Relaxed structures: Im-3m Na(100) on I4/mmm TaNi2(001)

5 cells of Na(100) on 9 of TaNi2(001), with [012] along [010]; the film is strained by +0.5% and +0.5% in the plane and −0.3% along its normal. The learned potential PET-MAD placed the film on the substrate, for up to three pairs of terminations. DFT then relaxed up to 6 Å on each side of the interface, with the rest of the substrate held and the rest of the film rigid, and the same atoms of each slab alone.

The interface (Na30Ni54Ta27), relaxed in r2SCAN+rVV10:
111
Lattice="9.4045 0 0 0 9.4045 0 0 0 35.84" pbc="T T F"
Ni 1.562 1.565 6.838
Ni 4.697 1.565 6.838
Ni 7.832 1.565 6.838
Ni 1.562 4.7 6.838
Ni 4.697 4.7 6.838
Ni 7.832 4.7 6.838
Ni 1.562 7.835 6.838
Ni 4.697 7.835 6.838
Ni 7.832 7.835 6.838
Ta 3.13 3.131 8.064
Ta 6.265 3.131 8.064
Ta 9.4 3.131 8.064
Ta 3.13 6.266 8.064
Ta 6.265 6.266 8.064
Ta 9.4 6.266 8.064
Ta 3.13 9.401 8.064
Ta 6.265 9.401 8.064
Ta 9.4 9.401 8.064
Ni 1.565 1.569 9.416
Ni 4.7 1.569 9.416
Ni 7.835 1.569 9.416
Ni 1.565 4.704 9.416
Ni 4.7 4.704 9.416
Ni 7.835 4.704 9.416
Ni 1.565 7.838 9.416
Ni 4.7 7.838 9.416
Ni 7.835 7.838 9.416
Ni 3.133 0.001 10.682
Ni 6.267 0.001 10.682
Ni 9.402 0.001 10.682
Ni 3.133 3.136 10.682
Ni 6.267 3.136 10.682
Ni 9.402 3.136 10.682
Ni 3.133 6.27 10.682
Ni 6.267 6.27 10.682
Ni 9.402 6.27 10.682
Ta 1.567 1.567 11.988
Ta 4.702 1.567 11.988
Ta 7.837 1.567 11.988
Ta 1.567 4.702 11.988
Ta 4.702 4.702 11.988
Ta 7.837 4.702 11.988
Ta 1.567 7.837 11.988
Ta 4.702 7.837 11.988
Ta 7.837 7.837 11.988
Ni 3.135 0.002 13.301
Ni 6.269 0 13.299
Ni 0 3.135 13.301
Ni 3.133 3.134 13.301
Ni 6.271 3.136 13.301
Ni 0.001 6.271 13.301
Ni 3.135 6.268 13.3
Ni 6.269 6.268 13.301
Ni 0 9.402 13.301
Ni 1.564 1.566 14.583
Ni 4.702 1.57 14.582
Ni 7.84 1.567 14.579
Ni 1.566 4.702 14.581
Ni 4.702 4.699 14.582
Ni 7.838 4.705 14.583
Ni 1.57 7.838 14.582
Ni 4.7 7.836 14.578
Ni 7.836 7.835 14.581
Ta 3.134 0.001 15.895
Ta 6.27 0 15.883
Ta 0 3.135 15.895
Ta 3.131 3.134 15.893
Ta 6.273 3.136 15.893
Ta 0.002 6.271 15.895
Ta 3.134 6.268 15.89
Ta 6.268 6.268 15.895
Ta 0 9.402 15.897
Ni 7.842 1.569 17.149
Ni 4.699 7.834 17.145
Ni 1.561 1.564 17.159
Ni 4.702 1.572 17.153
Ni 1.564 4.702 17.153
Ni 4.703 4.696 17.156
Ni 7.84 4.709 17.159
Ni 1.571 7.838 17.157
Ni 7.836 7.833 17.154
Na 6.27 0.007 19.137
Na 3.115 3.095 19.243
Na 6.297 3.159 19.246
Na 9.403 3.156 19.236
Na 3.141 6.237 19.197
Na 0.011 6.309 19.265
Na 6.258 6.273 19.274
Na 3.131 9.384 19.258
Na 9.396 9.403 19.275
Na 5.04 1.412 22.067
Na 4.372 4.585 22.268
Na 7.118 8.242 22.318
Na 0.954 1.623 22.515
Na 8.378 4.941 22.488
Na 2.4 7.529 22.484
Na 3.639 0.621 24.778
Na 7.401 2.502 24.778
Na 1.758 4.383 24.778
Na 5.52 6.264 24.778
Na 9.282 8.145 24.778
Na 0.806 1.547 26.853
Na 4.567 3.428 26.853
Na 8.329 5.309 26.853
Na 2.687 7.189 26.853
Na 6.448 9.07 26.853
Na 3.627 0.61 28.937
Na 7.389 2.491 28.937
Na 1.746 4.372 28.937
Na 5.508 6.253 28.937
Na 9.27 8.134 28.937

The strained slab of Im-3m Na(100) alone (Na30), relaxed in r2SCAN+rVV10:
30
Lattice="9.4045 0 0 0 9.4045 0 0 0 24" pbc="T T F"
Na 0.794 1.603 6.805
Na 4.576 3.467 6.799
Na 8.328 5.375 6.806
Na 2.687 7.242 6.802
Na 6.469 9.12 6.799
Na 3.619 0.654 8.936
Na 7.391 2.548 8.946
Na 1.749 4.428 8.929
Na 5.501 6.299 8.938
Na 9.28 8.191 8.952
Na 0.804 1.608 10.985
Na 4.56 3.472 10.978
Na 8.326 5.366 10.978
Na 2.688 7.236 10.986
Na 6.443 9.118 10.975
Na 3.622 0.653 13.042
Na 7.384 2.534 13.042
Na 1.742 4.415 13.042
Na 5.503 6.296 13.042
Na 9.265 8.177 13.042
Na 0.789 1.579 15.118
Na 4.551 3.46 15.118
Na 8.313 5.341 15.118
Na 2.67 7.222 15.118
Na 6.432 9.103 15.118
Na 3.611 0.643 17.201
Na 7.372 2.523 17.201
Na 1.73 4.404 17.201
Na 5.492 6.285 17.201
Na 9.253 8.166 17.201
